Relaxed structures: Na2BaNI

In Na2BaNI, every I atom was replaced by Cl or Br. Each began in the structure of Na2BaNI, and the atoms and the lattice relaxed within its symmetry.

Na2BaNBr (P4/mmm), held on the lattice of Na2BaNI, relaxed in PBEsol (VASP):
{"group": "P4/mmm", "cell": {"a": 4.943, "c": 5.311}, "sites": [["Ba", "1d", 0.5, 0.5, 0.5], ["Br", "1b", 0, 0, 0.5], ["N", "1c", 0.5, 0.5, 0], ["Na", "2f", 0, 0.5, 0]]}
